Relaxed crystal structures

La(HCO2)3 (R3m), relaxed in r2SCAN:
{"group": "R3m", "cell": {"a": 10.729, "c": 4.171}, "sites": [["La", "3a", 0, 0, 0], ["H", "9b", 0.1616, 0.8384, 0.4569], ["C", "9b", 0.1805, 0.8195, 0.2071], ["O", "9b", 0.135, 0.865, 0.9861], ["O", "9b", 0.248, 0.752, 0.1638]]}

La2Hg3O6 (R-3c), relaxed in r2SCAN:
{"group": "R-3c", "cell": {"a": 6.835, "c": 38.412}, "sites": [["La", "12c", 0, 0, 0.1646], ["Hg", "18e", 0.2867, 0, 0.25], ["O", "36f", 0.0025, 0.4452, 0.9648]]}

La2MgPtO6 (P21/c), relaxed in r2SCAN:
{"group": "P2_1/c", "cell": {"a": 5.589, "b": 5.642, "c": 9.692, "beta": 125.23}, "sites": [["La", "4e", 0.2589, 0.0414, 0.7498], ["Mg", "2a", 0, 0, 0], ["Pt", "2d", 0.5, 0, 0.5], ["O", "4e", 0.1695, 0.0187, 0.2519], ["O", "4e", 0.2567, 0.7087, 0.0443], ["O", "4e", 0.3372, 0.2129, 0.0446]]}
